Relaxed surfaces of Ti4SnN3 (P63/mmc)

Miller indices refer to the conventional cell with roughly a = 3.0 Å, c = 23.4 Å. A slab's termination, or an adsorbate's site, needn't be the most stable one. Unless it was free, the lattice is the bulk crystal's, which may come from another functional.

A (0001) slab (12 N, 4 Sn and 16 Ti atoms), relaxed in r2SCAN:
32
Lattice="3.0428 0 0 0 5.2703 0 0 0 38.2724" pbc="T T F"
Sn 1.521 0.196 7.321
Ti 0 0.046 9.75
Ti 1.521 2.695 9.66
N 0 1.825 10.772
N 1.521 4.418 10.825
Ti 1.521 0.928 12.003
Ti 0 3.551 12.002
N 0 0.045 13.246
N 1.521 2.679 13.245
Ti 0 1.801 14.477
Ti 1.521 4.437 14.482
N 1.521 0.924 15.671
N 0 3.558 15.669
Ti 0 0.045 16.795
Ti 1.521 2.681 16.794
Sn 0 1.802 19.135
Sn 1.521 4.437 19.137
Ti 0 0.046 21.479
Ti 1.521 2.681 21.478
N 1.521 0.923 22.604
N 0 3.559 22.601
Ti 0 1.801 23.79
Ti 1.521 4.436 23.795
N 0 0.044 25.028
N 1.521 2.68 25.026
Ti 1.521 0.916 26.27
Ti 0 3.563 26.27
N 0 1.782 27.447
N 1.521 4.46 27.501
Ti 1.521 2.681 28.523
Ti 0 0.06 28.613
Sn 0 2.831 30.952

A (0001) slab (6 N, 2 Sn and 8 Ti atoms), relaxed in r2SCAN with the first 9 atoms held:
16
Lattice="3.0428 0 0 -1.5214 2.6352 0 0 0 35.9291" pbc="T T F"
Ti 1.521 0.878 12.141
N 0 1.757 13.33
Ti 0 0 14.45
Sn 1.521 0.878 16.793
Ti 0 0 19.136
N 0 1.757 20.256
Ti 1.521 0.878 21.445
N 0 0 22.686
Ti 0 1.757 23.927
Ti 0 0 7.373
N 1.521 0.878 8.455
Ti 0 1.757 9.668
N 0 0 10.915
N 1.521 0.878 25.136
Ti 0 0 26.225
Sn 0 1.757 28.733

A (10-10) slab (24 N, 8 Sn and 32 Ti atoms), relaxed in r2SCAN with the first 40 atoms held:
64
Lattice="3.0428 0 0 0 23.5724 0 0 0 29.6326" pbc="T T F"
Ti 1.521 1.241 11.742
Ti 1.521 10.545 11.742
N 1.521 14.217 11.742
N 1.521 21.142 11.742
N 0 2.43 12.62
N 0 9.356 12.62
Ti 0 13.027 12.62
Sn 0 17.679 12.62
Ti 0 22.331 12.62
N 1.521 0 13.499
Ti 1.521 3.55 13.499
Ti 1.521 8.236 13.499
N 1.521 11.786 13.499
Ti 1.521 15.336 13.499
Ti 1.521 20.023 13.499
Ti 0 1.241 14.377
Sn 0 5.893 14.377
Ti 0 10.545 14.377
N 0 14.217 14.377
N 0 21.142 14.377
N 1.521 2.43 15.255
N 1.521 9.356 15.255
Ti 1.521 13.027 15.255
Sn 1.521 17.679 15.255
Ti 1.521 22.331 15.255
N 0 0 16.134
Ti 0 3.55 16.134
Ti 0 8.236 16.134
N 0 11.786 16.134
Ti 0 15.336 16.134
Ti 0 20.023 16.134
Ti 1.521 1.241 17.012
Sn 1.521 5.893 17.012
Ti 1.521 10.545 17.012
N 1.521 14.217 17.012
N 1.521 21.142 17.012
N 0 2.43 17.891
N 0 9.356 17.891
Ti 0 13.027 17.891
Ti 0 22.331 17.891
Sn 0 17.679 7.059
Ti 1.521 15.296 8.4
Ti 1.521 20.063 8.4
N 0 14.154 9.084
N 0 21.205 9.084
Sn 1.521 17.679 9.848
Ti 1.521 13.028 10.124
Ti 1.521 22.331 10.124
N 0 0.074 10.834
N 0 11.712 10.834
Ti 0 15.364 10.874
Ti 0 19.994 10.874
Ti 1.521 3.578 18.759
Ti 1.521 8.208 18.759
N 1.521 11.861 18.799
N 1.521 23.498 18.799
Ti 0 1.241 19.509
Ti 0 10.545 19.509
Sn 0 5.893 19.784
N 1.521 2.367 20.548
N 1.521 9.419 20.548
Ti 0 3.51 21.233
Ti 0 8.276 21.233
Sn 1.521 5.893 22.573

A (10-11) slab (24 N, 8 Sn and 32 Ti atoms), relaxed in r2SCAN with the first 38 atoms held:
64
Lattice="3.0428 0 0 1.5214 23.7193 0 0 0 29.7163" pbc="T T F"
N 3.043 11.128 11.673
Ti 1.521 21.705 11.971
Ti 3.043 14.656 12.067
N 3.043 1.635 12.379
Ti 1.521 9.797 12.408
Ti 3.043 19.313 12.588
N 1.521 13.446 12.816
N 3.043 22.841 12.982
N 3.043 8.517 13.149
Ti 1.521 2.65 13.376
Ti 3.043 12.166 13.556
N 1.521 20.328 13.585
Ti 1.521 7.307 13.897
Ti 3.043 0.258 13.993
Sn 3.043 16.789 14.073
N 1.521 10.835 14.292
Sn 3.043 4.881 14.51
Ti 3.043 21.412 14.59
Ti 1.521 14.363 14.686
N 1.521 1.342 14.998
Ti 3.043 9.504 15.027
Ti 1.521 19.02 15.207
N 3.043 13.153 15.434
N 1.521 22.548 15.601
N 1.521 8.224 15.767
Ti 3.043 2.357 15.995
Ti 1.521 11.873 16.175
N 3.043 20.035 16.204
Ti 3.043 7.014 16.516
Ti 3.043 23.684 16.612
Sn 1.521 16.496 16.692
N 3.043 10.542 16.91
Sn 1.521 4.588 17.129
Ti 1.521 21.12 17.209
Ti 3.043 14.07 17.305
N 3.043 1.049 17.617
Ti 1.521 9.211 17.645
N 1.521 12.86 18.053
Ti 3.043 19.961 7.64
Sn 3.043 17.228 8.185
N 1.521 21.018 8.36
Ti 3.043 21.996 9.538
Ti 1.521 14.879 9.602
Ti 1.521 19.574 9.97
N 3.043 13.674 10.141
N 1.521 23.182 10.412
N 3.043 20.612 10.996
Ti 1.521 12.462 11.072
Sn 1.521 17.101 11.251
Ti 1.521 0.443 11.507
N 3.043 22.181 18.238
N 3.043 7.935 18.369
Ti 1.521 2.091 18.606
Ti 3.043 11.5 18.646
Ti 1.521 6.692 19.115
Ti 1.521 23.407 19.094
N 1.521 10.289 19.506
Sn 3.043 4.279 19.884
Ti 3.043 8.927 20.11
N 1.521 0.693 20.254
N 1.521 7.7 21.029
Ti 3.043 1.749 21.059
Ti 3.043 6.492 21.58
Sn 1.521 3.974 22.657

A (10-12) slab (24 N, 8 Sn and 32 Ti atoms), relaxed in r2SCAN with the first 36 atoms held:
64
Lattice="3.0428 0 0 0 24.1544 0 0 0 29.1074" pbc="T T F"
Ti 0 23.449 11.824
N 0 7.597 11.88
N 1.521 12.532 12.084
Ti 1.521 20.835 12.14
Ti 1.521 6.313 12.493
Ti 0 18.39 12.493
Ti 0 11.18 12.681
Sn 0 3.835 12.839
N 1.521 0.264 12.941
N 1.521 9.777 13.268
N 0 21.855 13.268
N 1.521 19.291 13.595
Sn 0 15.72 13.696
Ti 0 8.374 13.854
Ti 0 1.164 14.042
Ti 1.521 13.242 14.042
Ti 1.521 22.874 14.396
N 1.521 7.022 14.452
N 0 11.958 14.655
Ti 0 20.26 14.712
Ti 0 5.738 15.065
Ti 1.521 17.815 15.065
Ti 1.521 10.605 15.253
Sn 1.521 3.26 15.411
N 0 23.843 15.513
N 0 9.202 15.84
N 1.521 21.28 15.84
N 0 18.716 16.166
Sn 1.521 15.145 16.268
Ti 1.521 7.799 16.426
Ti 1.521 0.589 16.614
Ti 0 12.667 16.614
N 0 6.447 17.024
Ti 0 22.299 16.968
N 1.521 11.383 17.227
Ti 1.521 19.685 17.283
Ti 0 19.573 7.643
Sn 0 16.794 7.896
N 1.521 20.545 8.469
Ti 1.521 14.294 9.06
N 0 13.035 9.467
Ti 0 21.408 9.744
Ti 1.521 18.95 9.921
Ti 1.521 11.724 10.255
N 0 10.305 10.716
N 1.521 22.521 10.7
Sn 1.521 16.349 10.917
N 0 19.868 11.049
Ti 1.521 9.017 11.44
Ti 0 13.849 11.48
Ti 1.521 5.131 17.628
Ti 0 9.963 17.668
N 1.521 23.266 18.058
Sn 0 2.631 18.19
N 1.521 8.674 18.392
N 0 20.613 18.408
Ti 0 7.255 18.852
Ti 0 0.03 19.187
Ti 1.521 21.726 19.364
N 1.521 5.945 19.64
Ti 0 4.686 20.047
N 0 22.589 20.638
Sn 1.521 2.186 21.211
Ti 1.521 23.561 21.465
